Relaxed structures from a DFT study of interstitial H near the interface of Al2O3 on 4H-SiC(0001)

They can include metastable forms and reference structures, such as a clean host or a free molecule. Learned potentials proposed many of the starting structures, and made any amorphous part.

A periodic cell (Al50C75H5O81Si75, charge -1), relaxed in r2SCAN:
286
Lattice="11.0974 0 0 -0.4268 11.0892 0 0.2194 0.2714 24.2736" pbc="T T T"
C 8.169 0.783 0.118
C 10.318 3.065 0.218
C 7.305 3.732 0.209
C 4.273 4.425 0.17
C 6.476 6.643 0.218
C 0.43 8.193 0.203
C 5.577 9.616 0.174
C 0.049 0.076 0.287
C 5.165 1.504 0.311
C 3.422 7.499 0.273
C 8.669 8.9 0.257
C 2.579 10.463 0.28
C 2.204 2.323 0.372
C 1.284 5.223 0.374
C 9.452 5.965 0.42
Si 6.476 0.253 0.804
Si 8.597 2.507 0.792
Si 5.599 3.257 0.843
Si 4.732 6.176 0.766
Si 6.883 8.388 0.79
Si 0.45 1.825 0.884
Si 7.722 5.436 0.9
Si 1.696 7.002 0.868
Si 3.915 9.194 0.899
Si 0.864 9.884 0.882
Si 8.991 10.669 0.855
Si 3.482 1.06 0.982
Si 2.63 4.041 1
Si 9.906 7.685 0.988
Si 10.697 4.727 1.052
C 6.462 0.285 2.721
C 8.592 2.509 2.72
C 5.595 3.258 2.747
C 4.731 6.214 2.7
C 6.899 8.428 2.707
C 9.015 10.657 2.75
C 3.465 1.048 2.823
C 0.485 1.79 2.774
C 2.612 4.013 2.839
C 7.725 5.46 2.78
C 1.745 6.956 2.77
C 9.874 7.695 2.837
C 3.884 9.194 2.769
C 0.907 9.915 2.767
C 10.711 4.728 2.878
Si 1.749 0.545 3.423
Si 9.862 1.292 3.396
Si 6.885 2.018 3.368
Si 3.905 2.78 3.441
Si 8.987 4.224 3.431
Si 6.014 4.986 3.392
Si 3.043 5.746 3.415
Si 8.152 7.191 3.407
Si 5.178 7.937 3.36
Si 2.18 8.684 3.41
Si 10.294 9.431 3.418
Si 7.31 10.151 3.379
Si 4.337 10.9 3.414
Si 0.907 3.498 3.461
Si 0.055 6.467 3.465
C 1.755 0.542 5.308
C 9.865 1.294 5.293
C 6.877 2.022 5.274
C 3.895 2.772 5.32
C 0.912 3.496 5.326
C 8.997 4.235 5.307
C 6.021 4.989 5.288
C 3.047 5.729 5.298
C 0.055 6.463 5.335
C 8.149 7.201 5.29
C 5.172 7.941 5.268
C 2.187 8.685 5.292
C 10.296 9.435 5.297
C 7.306 10.154 5.278
C 4.322 10.9 5.298
Si 6.455 0.297 5.918
Si 3.463 1.042 5.934
Si 0.479 1.773 5.944
Si 8.575 2.517 5.931
Si 5.607 3.265 5.927
Si 10.714 4.721 5.939
Si 7.732 5.48 5.944
Si 4.75 6.22 5.93
Si 1.777 6.961 5.936
Si 9.856 7.708 5.925
Si 6.874 8.432 5.924
Si 3.893 9.173 5.926
Si 9.011 10.656 5.925
Si 2.611 4.01 5.96
Si 0.905 9.901 5.953
C 6.445 0.297 7.802
C 3.461 1.042 7.814
C 0.482 1.759 7.824
C 8.564 2.513 7.819
C 5.611 3.271 7.813
C 2.595 4.022 7.839
C 10.702 4.674 7.785
C 7.764 5.493 7.821
C 4.766 6.221 7.818
C 1.828 6.967 7.781
C 9.826 7.739 7.772
C 6.863 8.438 7.812
C 3.895 9.183 7.82
C 0.902 9.87 7.831
C 9.003 10.665 7.808
Si 8.139 0.791 8.441
Si 5.174 1.542 8.426
Si 2.189 2.291 8.447
Si 10.282 2.986 8.429
Si 4.312 4.498 8.44
Si 3.483 7.452 8.444
Si 8.571 8.936 8.434
Si 10.734 11.111 8.437
Si 7.321 3.792 8.457
Si 1.247 5.308 8.488
Si 9.539 6.007 8.473
Si 6.479 6.699 8.459
Si 0.455 8.061 8.486
Si 5.594 9.665 8.461
Si 2.594 10.403 8.453
H 0.071 6.455 9.04
C 8.118 0.783 10.341
C 5.177 1.552 10.302
C 10.27 2.987 10.32
C 4.33 4.488 10.342
C 8.571 8.939 10.322
C 10.726 11.12 10.327
C 2.198 2.278 10.365
C 7.322 3.797 10.379
C 1.339 5.198 10.402
C 9.438 5.997 10.356
C 6.464 6.704 10.354
C 3.458 7.445 10.355
C 0.49 8.185 10.394
C 5.585 9.658 10.373
C 2.611 10.426 10.366
Si 0.472 1.765 10.904
Si 8.556 2.506 10.898
Si 5.623 3.269 10.92
Si 4.761 6.221 10.948
Si 8.997 10.655 10.909
Si 6.405 0.298 10.982
Si 3.488 1.066 10.959
Si 2.628 4 10.955
Si 10.691 4.729 10.961
Si 1.752 6.921 10.981
Si 9.858 7.722 10.978
Si 6.873 8.423 11.003
Si 3.875 9.164 10.959
Si 0.908 9.897 10.972
Si 7.779 5.54 11.053
H 0.496 1.716 12.383
H 4.722 6.191 12.443
O 10.584 4.655 12.548
O 9.071 10.737 12.55
O 6.185 0.357 12.62
O 3.636 1.155 12.644
O 8.435 2.444 12.569
O 5.616 3.196 12.599
O 2.786 4.01 12.644
O 9.737 7.906 12.639
O 6.905 8.29 12.607
O 3.752 9.256 12.62
O 0.896 9.73 12.632
O 7.991 5.694 12.697
O 1.847 6.876 12.653
Al 4.249 10.832 13.474
Al 4.027 2.914 13.555
Al 8.106 7.429 13.564
Al 9.558 1.057 13.749
Al 6.902 2.357 13.747
Al 9.342 4.112 13.661
Al 2.022 8.497 13.676
Al 10.146 9.447 13.696
Al 2.56 5.434 13.924
O 10.314 2.628 14.152
O 10.455 11.128 14.436
O 7.958 1.031 14.612
O 5.137 1.956 14.643
O 7.73 3.765 14.607
O 8.682 8.92 14.63
O 2.722 10.141 14.613
O 3.941 4.406 14.735
O 2.886 7.095 14.742
O 0.471 8.777 14.781
Al 1.082 11.037 14.848
O 2.018 1.667 14.888
O 1.271 4.556 14.964
Al 0.704 2.806 15.052
O 9.757 5.236 15.059
O 5.153 10.466 15.142
O 7.615 6.826 15.252
Al 7.941 5.14 15.727
Al 6.685 11.183 15.783
Al 0.139 5.498 15.972
Al 3.824 9.618 16.068
Al 4.733 1.382 16.247
Al 8.14 8.388 16.228
Al 4.437 4.404 16.42
Al 2.84 7.169 16.494
O 10.958 2.401 16.641
O 0.971 6.897 16.629
Al 0.369 8.625 16.604
O 0.586 10.668 16.616
O 6.223 4.393 16.769
O 4.535 8.007 16.829
O 6.392 1.384 16.9
O 2.315 8.886 16.866
O 7.361 10.018 16.909
O 3.473 11.124 17.035
O 4.044 2.782 17.135
O 9.698 8.463 17.158
O 8.874 5.064 17.324
O 3.25 5.542 17.275
Al 0.23 0.938 17.538
O 0.337 4.715 17.637
Al 6.843 2.953 17.688
O 7.287 7.449 17.727
Al 10.03 3.577 17.75
Al 1.919 10.45 17.855
O 8.522 2.623 18.078
Al 5.623 7.78 18.212
O 1.835 1.109 18.369
Al 1.869 5.177 18.412
Al 8.637 6.476 18.363
O 9.656 11.237 18.538
Al 3.27 2.121 18.576
O 0.576 9.067 18.622
Al 7.116 10.315 18.689
O 5.538 9.484 18.894
Al 9.897 9.071 18.982
O 10.611 2.643 19.248
O 2.371 3.563 19.201
Al 9.146 1.47 19.397
O 6.158 3.459 19.358
O 9.82 7.235 19.423
O 2.681 10.017 19.363
O 4.594 1.192 19.475
O 5.354 6.458 19.519
O 7.363 0.814 19.556
O 8.184 9.301 19.613
O 1.689 6.442 19.683
Al 4.3 10.474 19.672
O 8.128 5.508 19.769
Al 1.779 8.422 19.831
Al 6.468 5.114 19.944
Al 1.003 2.842 20.109
Al 5.918 2.046 20.452
O 3.386 8.136 20.592
Al 9.43 6.282 20.925
O 10.206 9.702 20.939
O 1.513 1.368 21.032
Al 4.422 6.895 21.066
O 9.614 1.16 21.198
O 0.678 4.183 21.188
Al 1.503 5.814 21.43
Al 8.518 9.185 21.409
O 4.516 10.33 21.435
Al 11.152 0.263 21.483
O 1.366 9.079 21.52
O 4.422 2.556 21.601
O 3.42 5.47 21.599
O 11.019 6.842 21.734
O 8.281 7.395 21.711
O 7.204 2.338 21.789
O 6.442 5.144 21.782
O 5.731 7.882 21.849
O 9.248 4.687 22.013
Al 3.025 9.334 22.038
O 7.27 10.36 21.964
Al 2.979 1.442 22.121
Al 8.26 0.942 22.382
Al 7.655 3.954 22.521
Al -0.004 8.517 22.535
Al 5.755 9.6 22.486
Al 3.937 4.064 22.616
Al 6.883 6.784 22.569
Al 10.844 4.2 22.736
O 2.751 10.96 23.024
O 0.386 0.352 23.135
O 3.519 8.034 23.114
O 9.368 9.146 23.112
O 2.598 2.819 23.168
O 1.228 5.256 23.217
H 5.36 1.767 23.491
H 9.725 6.285 23.607

A periodic cell (Al50C75H5O81Si75, net moment 1 μB), relaxed in r2SCAN:
286
Lattice="11.0974 0 0 -0.4268 11.0892 0 0.2194 0.2714 24.2736" pbc="T T T"
C 8.178 0.784 0.136
C 10.339 3.101 0.235
C 7.318 3.732 0.236
C 4.287 4.448 0.166
C 6.491 6.659 0.189
C 0.464 8.222 0.155
C 5.604 9.614 0.232
C 0.037 0.124 0.305
C 5.181 1.509 0.308
C 3.473 7.541 0.301
C 8.686 8.91 0.274
C 2.223 2.342 0.352
C 1.306 5.259 0.392
C 9.47 5.983 0.429
C 2.641 10.401 0.53
Si 6.491 0.257 0.807
Si 8.618 2.512 0.792
Si 5.606 3.263 0.834
Si 4.757 6.192 0.752
Si 1.73 7.036 0.847
Si 6.906 8.397 0.801
Si 0.888 9.918 0.846
Si 3.493 1.051 0.946
Si 0.469 1.859 0.884
Si 7.736 5.448 0.883
Si 9.001 10.683 0.882
Si 2.648 4.057 0.992
Si 9.933 7.705 0.967
Si 3.963 9.198 0.994
Si 10.717 4.75 1.061
C 6.469 0.299 2.741
C 8.608 2.52 2.735
C 4.747 6.227 2.709
C 6.915 8.429 2.733
C 3.478 1.071 2.826
C 0.499 1.812 2.788
C 5.604 3.269 2.752
C 2.624 4.031 2.848
C 7.737 5.473 2.784
C 1.766 6.984 2.77
C 9.899 7.709 2.836
C 0.899 9.931 2.776
C 9.013 10.664 2.782
C 10.726 4.749 2.895
C 3.919 9.195 2.857
Si 1.762 0.562 3.408
Si 9.875 1.303 3.395
Si 6.896 2.029 3.363
Si 3.916 2.792 3.432
Si 9.002 4.236 3.425
Si 6.023 4.995 3.379
Si 3.056 5.766 3.407
Si 8.174 7.203 3.4
Si 5.203 7.938 3.387
Si 2.19 8.705 3.416
Si 10.299 9.444 3.418
Si 7.312 10.16 3.387
Si 4.346 10.921 3.426
Si 0.919 3.516 3.46
Si 0.075 6.486 3.454
C 1.765 0.557 5.311
C 9.874 1.305 5.305
C 6.887 2.033 5.285
C 3.907 2.783 5.326
C 0.919 3.513 5.344
C 9.011 4.248 5.322
C 6.024 4.997 5.291
C 3.05 5.748 5.315
C 0.066 6.477 5.342
C 8.168 7.211 5.304
C 5.188 7.942 5.299
C 2.188 8.691 5.319
C 10.301 9.443 5.313
C 7.309 10.162 5.295
C 4.33 10.915 5.319
Si 6.462 0.308 5.92
Si 3.473 1.052 5.929
Si 0.487 1.783 5.934
Si 8.583 2.525 5.926
Si 5.618 3.272 5.921
Si 2.628 4.016 5.938
Si 10.726 4.744 5.935
Si 7.73 5.487 5.914
Si 4.757 6.229 5.932
Si 1.771 6.969 5.949
Si 9.873 7.718 5.919
Si 6.886 8.442 5.925
Si 3.904 9.181 5.925
Si 0.912 9.923 5.932
Si 9.014 10.668 5.919
C 6.452 0.303 7.812
C 3.471 1.049 7.819
C 0.488 1.78 7.827
C 8.576 2.526 7.828
C 5.619 3.276 7.82
C 2.624 4.008 7.834
C 10.719 4.74 7.836
C 7.732 5.492 7.81
C 4.755 6.228 7.832
C 1.763 6.953 7.848
C 9.867 7.722 7.807
C 6.877 8.443 7.822
C 3.895 9.178 7.829
C 0.913 9.911 7.825
C 9.012 10.67 7.813
Si 8.143 0.796 8.445
Si 5.183 1.546 8.433
Si 2.201 2.278 8.45
Si 10.289 2.997 8.43
Si 9.43 6 8.384
Si 8.576 8.95 8.438
Si 10.728 11.136 8.441
Si 7.317 3.783 8.465
Si 4.336 4.501 8.452
Si 1.337 5.222 8.459
Si 6.464 6.719 8.462
Si 3.472 7.456 8.466
Si 0.478 8.188 8.453
Si 5.599 9.671 8.467
Si 2.617 10.417 8.456
C 8.115 0.792 10.344
C 5.183 1.559 10.307
C 10.272 2.937 10.323
C 9.462 6.042 10.284
C 8.547 8.982 10.324
C 10.731 11.106 10.333
C 2.207 2.279 10.363
C 7.337 3.813 10.398
C 4.338 4.494 10.353
C 1.324 5.189 10.387
H 10.548 6.207 10.399
C 6.492 6.71 10.357
C 3.46 7.444 10.371
C 0.468 8.163 10.362
C 5.583 9.665 10.379
C 2.613 10.422 10.362
Si 0.501 1.729 10.918
Si 8.543 2.494 10.924
Si 8.992 10.687 10.935
Si 6.404 0.305 10.995
Si 3.496 1.06 10.965
Si 5.619 3.268 10.957
Si 2.646 3.993 10.966
Si 10.759 4.558 11.002
Si 4.774 6.222 10.967
Si 1.759 6.923 10.994
Si 9.82 7.856 11.001
Si 6.86 8.441 11.02
Si 3.88 9.173 10.979
Si 0.92 9.885 10.974
Si 7.773 5.539 11.088
H 0.519 1.716 12.393
O 10.521 4.667 12.546
H 4.751 6.195 12.458
O 6.196 0.387 12.628
O 3.62 1.138 12.635
O 8.433 2.437 12.578
O 5.583 3.178 12.624
O 2.762 4.009 12.641
O 1.819 6.87 12.645
O 9.728 7.916 12.638
O 6.903 8.302 12.615
O 3.778 9.268 12.625
O 0.904 9.681 12.611
O 9.066 10.744 12.567
O 8 5.73 12.691
Al 4.268 10.84 13.52
Al 3.957 2.856 13.601
Al 8.073 7.447 13.619
Al 9.321 4.082 13.718
Al 2.013 8.484 13.706
Al 9.564 1.037 13.794
Al 6.876 2.311 13.758
Al 10.161 9.425 13.76
Al 2.561 5.417 13.961
O 10.329 2.617 14.152
O 10.504 11.121 14.424
O 7.957 1.014 14.625
O 5.083 1.871 14.641
O 7.7 3.753 14.582
O 2.722 10.146 14.609
O 3.911 4.357 14.749
O 2.893 7.082 14.722
O 8.679 8.896 14.659
O 2.058 1.723 14.84
O 0.467 8.717 14.779
O 1.238 4.575 14.937
Al 1.131 11.085 14.876
Al 0.712 2.828 15.077
O 9.723 5.233 15.061
O 5.187 10.409 15.124
O 7.561 6.819 15.267
Al 7.839 5.121 15.748
Al 6.684 11.163 15.814
Al 0.11 5.525 15.959
Al 3.867 9.592 16.081
Al 4.703 1.375 16.291
Al 8.099 8.38 16.292
Al 4.421 4.383 16.443
Al 2.892 7.169 16.489
O 11.002 2.405 16.648
O 1.011 6.879 16.624
Al 0.401 8.606 16.617
O 0.627 10.662 16.598
O 6.21 4.343 16.713
O 4.571 8.001 16.766
O 6.362 1.357 16.881
O 2.342 8.874 16.867
O 7.408 10.034 16.932
O 3.488 11.085 17.04
O 9.714 8.453 17.134
O 4.029 2.77 17.178
O 3.246 5.532 17.247
O 8.777 5.055 17.313
Al 0.265 0.928 17.523
O 0.27 4.733 17.588
Al 6.845 2.906 17.652
Al 9.963 3.592 17.716
O 7.224 7.5 17.796
O 8.518 2.543 17.931
Al 1.942 10.441 17.887
O 1.86 1.088 18.346
Al 1.816 5.208 18.348
Al 5.43 7.78 18.339
Al 8.524 6.433 18.398
O 10.125 0.214 18.52
Al 3.232 2.145 18.641
O 0.614 8.993 18.58
Al 7.171 10.299 18.73
Al 9.949 8.936 18.941
O 5.582 9.55 18.914
O 2.285 3.605 19.146
O 10.451 2.809 19.286
O 6.206 3.361 19.319
Al 9.146 1.475 19.375
O 5.52 6.224 19.447
O 9.769 7.178 19.403
O 7.371 0.821 19.548
O 4.556 1.152 19.535
O 3.749 7.845 19.523
O 2.619 10.021 19.456
O 1.614 6.42 19.632
Al 1.979 8.28 19.639
O 8.347 9.387 19.672
Al 4.271 10.416 19.733
O 8.199 5.37 19.791
Al 6.555 4.952 19.987
Al 0.853 3.063 20.079
Al 5.943 1.99 20.435
Al 4.431 6.829 20.755
Al 9.385 6.227 20.934
O 1.316 1.633 20.958
O 9.579 1.037 21.145
O 10.465 9.649 21.109
O 0.646 4.361 21.192
Al 1.462 6.009 21.434
Al 11.222 0.336 21.518
O 4.371 2.679 21.517
O 1.751 8.36 21.472
Al 8.567 9.181 21.469
O 4.421 10.159 21.485
O 3.392 5.604 21.576
O 8.219 7.378 21.664
O 5.628 7.747 21.743
O 7.187 2.269 21.814
O 6.463 5.04 21.805
O 10.887 6.809 21.768
Al 2.853 1.616 21.919
O 7.201 10.253 22.003
O 9.226 4.651 22.065
Al 2.867 9.546 22.25
O 2.111 11.074 22.339
Al 8.263 0.847 22.378
Al 0.043 8.469 22.445
Al 6.826 6.727 22.51
Al 5.64 9.427 22.548
Al 7.666 3.879 22.556
Al 3.921 4.158 22.577
Al 10.858 4.279 22.752
O 9.362 9.092 23.142
O 11.111 0.539 23.192
O 2.597 2.881 23.156
O 1.245 5.341 23.236
O 3.738 8.348 23.21
H 5.368 1.772 23.486
H 9.738 6.304 23.615

A periodic cell (Al50C75H5O81Si75, net moment 1 μB), relaxed in r2SCAN:
286
Lattice="11.0974 0 0 -0.4268 11.0892 0 0.2194 0.2714 24.2736" pbc="T T T"
C 8.168 0.783 0.118
C 10.316 3.065 0.217
C 7.304 3.732 0.208
C 4.272 4.424 0.17
C 6.475 6.642 0.218
C 0.428 8.193 0.202
C 5.575 9.614 0.174
C 0.047 0.076 0.289
C 5.164 1.503 0.31
C 3.42 7.499 0.273
C 8.667 8.899 0.256
C 2.578 10.462 0.28
C 2.203 2.322 0.372
C 1.282 5.222 0.372
C 9.45 5.965 0.421
Si 6.475 0.251 0.799
Si 8.596 2.506 0.787
Si 5.598 3.256 0.837
Si 4.73 6.175 0.761
Si 6.881 8.387 0.786
Si 0.448 1.826 0.879
Si 7.72 5.435 0.897
Si 1.694 7.002 0.862
Si 3.914 9.193 0.896
Si 0.863 9.883 0.879
Si 8.99 10.669 0.851
Si 3.481 1.058 0.978
Si 2.628 4.041 0.996
Si 10.695 4.726 1.047
Si 9.904 7.685 0.983
C 6.46 0.285 2.721
C 8.591 2.509 2.721
C 5.594 3.257 2.745
C 4.728 6.213 2.701
C 6.897 8.427 2.708
C 3.464 1.047 2.822
C 0.483 1.791 2.774
C 2.61 4.013 2.842
C 7.723 5.459 2.782
C 1.742 6.955 2.77
C 9.872 7.694 2.837
C 3.882 9.192 2.771
C 0.906 9.913 2.77
C 9.014 10.656 2.75
C 10.709 4.728 2.878
Si 1.748 0.546 3.415
Si 9.86 1.291 3.391
Si 6.884 2.016 3.362
Si 3.905 2.778 3.432
Si 8.986 4.223 3.427
Si 6.01 4.984 3.384
Si 3.039 5.747 3.41
Si 8.15 7.192 3.401
Si 5.177 7.936 3.355
Si 2.179 8.681 3.406
Si 10.291 9.43 3.413
Si 7.308 10.15 3.374
Si 4.336 10.899 3.409
Si 0.903 3.499 3.455
Si 0.052 6.466 3.456
C 1.754 0.545 5.304
C 9.864 1.292 5.293
C 6.876 2.02 5.272
C 3.896 2.768 5.315
C 0.908 3.498 5.329
C 8.998 4.235 5.312
C 6.014 4.987 5.285
C 3.04 5.731 5.303
C 0.051 6.462 5.332
C 8.149 7.2 5.293
C 5.17 7.939 5.267
C 2.183 8.68 5.298
C 10.293 9.432 5.299
C 7.304 10.152 5.276
C 4.321 10.897 5.297
Si 6.454 0.296 5.912
Si 3.464 1.039 5.926
Si 0.475 1.773 5.937
Si 8.574 2.513 5.926
Si 5.607 3.261 5.919
Si 2.615 4.004 5.939
Si 10.713 4.728 5.935
Si 7.723 5.477 5.924
Si 4.746 6.221 5.923
Si 1.763 6.957 5.936
Si 9.857 7.704 5.918
Si 6.872 8.432 5.917
Si 3.893 9.17 5.92
Si 0.904 9.908 5.932
Si 9.007 10.656 5.918
C 6.444 0.293 7.8
C 3.463 1.041 7.809
C 0.48 1.769 7.821
C 8.568 2.514 7.817
C 5.61 3.266 7.808
C 2.613 4.001 7.825
C 10.709 4.709 7.808
C 7.734 5.484 7.807
C 4.75 6.22 7.815
C 1.78 6.954 7.81
C 9.845 7.719 7.787
C 6.866 8.434 7.808
C 3.889 9.174 7.818
C 0.907 9.898 7.817
C 9.004 10.659 7.805
Si 8.138 0.787 8.441
Si 5.175 1.538 8.426
Si 2.191 2.275 8.448
Si 10.281 2.991 8.438
Si 4.324 4.494 8.442
Si 9.451 5.987 8.442
Si 8.57 8.934 8.44
Si 10.723 11.126 8.438
Si 7.311 3.776 8.457
Si 1.315 5.234 8.462
Si 6.46 6.706 8.457
Si 3.471 7.449 8.455
Si 0.469 8.157 8.452
Si 5.594 9.661 8.461
Si 2.607 10.409 8.453
H 0.012 6.466 9.193
C 8.118 0.781 10.339
C 5.176 1.55 10.3
C 10.27 2.983 10.323
C 4.329 4.486 10.34
C 9.451 5.999 10.332
C 6.464 6.703 10.347
C 8.569 8.938 10.322
C 10.726 11.116 10.324
C 2.199 2.276 10.361
C 7.321 3.795 10.376
C 1.334 5.198 10.382
C 3.456 7.442 10.358
C 0.484 8.17 10.366
C 5.584 9.655 10.369
C 2.611 10.422 10.36
Si 0.475 1.76 10.908
Si 8.553 2.501 10.904
Si 5.62 3.264 10.928
Si 8.995 10.656 10.915
Si 6.404 0.294 10.983
Si 3.489 1.063 10.962
Si 2.63 3.996 10.957
Si 10.691 4.718 10.96
Si 7.773 5.537 11.045
Si 4.762 6.217 10.953
Si 1.758 6.918 10.983
Si 9.85 7.729 10.98
Si 6.87 8.423 11.004
Si 3.877 9.164 10.964
Si 0.909 9.892 10.963
H 0.504 1.715 12.384
H 4.729 6.19 12.445
O 10.582 4.666 12.543
O 6.183 0.351 12.617
O 3.632 1.151 12.641
O 8.433 2.442 12.567
O 5.608 3.194 12.602
O 2.777 4.013 12.639
O 1.837 6.872 12.646
O 9.742 7.902 12.632
O 6.906 8.29 12.604
O 3.756 9.255 12.618
O 0.89 9.693 12.609
O 9.072 10.737 12.55
O 7.999 5.705 12.675
Al 4.252 10.83 13.482
Al 4.011 2.903 13.569
Al 8.107 7.436 13.568
Al 9.352 4.114 13.671
Al 2.01 8.493 13.687
Al 10.163 9.444 13.703
Al 9.565 1.054 13.755
Al 6.903 2.361 13.755
Al 2.556 5.432 13.936
O 10.325 2.629 14.142
O 10.485 11.132 14.414
O 7.962 1.032 14.61
O 5.138 1.947 14.64
O 7.734 3.773 14.596
O 8.69 8.922 14.626
O 2.716 10.151 14.605
O 3.937 4.402 14.735
O 2.881 7.095 14.737
O 0.468 8.761 14.781
O 2.041 1.701 14.875
Al 1.101 11.074 14.87
O 1.265 4.567 14.963
Al 0.707 2.818 15.056
O 9.759 5.241 15.056
O 5.158 10.457 15.135
O 7.616 6.828 15.244
Al 7.934 5.142 15.733
Al 6.687 11.182 15.782
Al 0.135 5.506 15.981
Al 3.828 9.62 16.069
Al 8.143 8.39 16.229
Al 4.74 1.39 16.253
Al 4.443 4.409 16.421
Al 2.842 7.173 16.494
O 10.96 2.401 16.634
O 0.977 6.899 16.637
Al 0.372 8.626 16.609
O 0.59 10.689 16.615
O 6.234 4.393 16.759
O 4.534 8.008 16.826
O 6.4 1.386 16.896
O 2.315 8.893 16.855
O 7.365 10.018 16.905
O 3.475 11.129 17.025
O 4.054 2.788 17.139
O 9.701 8.465 17.154
O 8.881 5.068 17.32
O 3.254 5.544 17.271
Al 0.233 0.953 17.561
O 0.341 4.713 17.637
Al 6.85 2.954 17.692
O 7.289 7.448 17.72
Al 10.035 3.577 17.75
Al 1.923 10.456 17.855
O 8.528 2.627 18.083
Al 5.626 7.781 18.21
O 1.846 1.115 18.373
Al 1.874 5.181 18.413
Al 8.642 6.48 18.363
O 9.658 11.228 18.541
Al 3.28 2.129 18.582
O 0.579 9.073 18.615
Al 7.118 10.315 18.688
O 5.54 9.484 18.89
Al 9.898 9.079 18.98
O 10.63 2.622 19.232
O 2.378 3.57 19.204
Al 9.148 1.465 19.398
O 6.16 3.46 19.355
O 9.823 7.241 19.422
O 2.687 10.015 19.356
O 4.601 1.192 19.473
O 5.356 6.459 19.515
O 7.367 0.815 19.554
O 8.183 9.3 19.612
O 1.69 6.445 19.681
Al 4.304 10.473 19.672
O 8.132 5.509 19.767
Al 1.78 8.425 19.829
Al 6.471 5.116 19.943
Al 1.011 2.841 20.108
Al 5.921 2.047 20.451
O 3.386 8.138 20.595
Al 9.432 6.285 20.923
O 10.205 9.702 20.942
O 1.517 1.368 21.035
Al 4.422 6.895 21.061
O 9.617 1.163 21.198
O 0.676 4.183 21.183
Al 1.504 5.815 21.427
Al 8.517 9.185 21.407
O 4.514 10.333 21.436
Al 11.155 0.263 21.483
O 1.366 9.085 21.517
O 4.423 2.557 21.6
O 3.419 5.472 21.598
O 11.021 6.843 21.735
O 8.282 7.395 21.712
O 7.205 2.338 21.789
O 6.443 5.144 21.781
O 5.729 7.881 21.851
O 9.249 4.688 22.014
Al 3.025 9.334 22.036
O 7.27 10.361 21.965
Al 2.983 1.441 22.12
Al 8.261 0.943 22.379
Al 7.656 3.955 22.517
Al -0.005 8.521 22.528
Al 5.755 9.6 22.483
Al 3.937 4.064 22.612
Al 6.882 6.784 22.566
Al 10.843 4.197 22.731
O 2.751 10.96 23.028
O 0.386 0.351 23.137
O 3.515 8.036 23.117
O 9.367 9.147 23.114
O 2.6 2.817 23.17
O 1.227 5.253 23.216
H 5.359 1.766 23.489
H 9.722 6.284 23.607
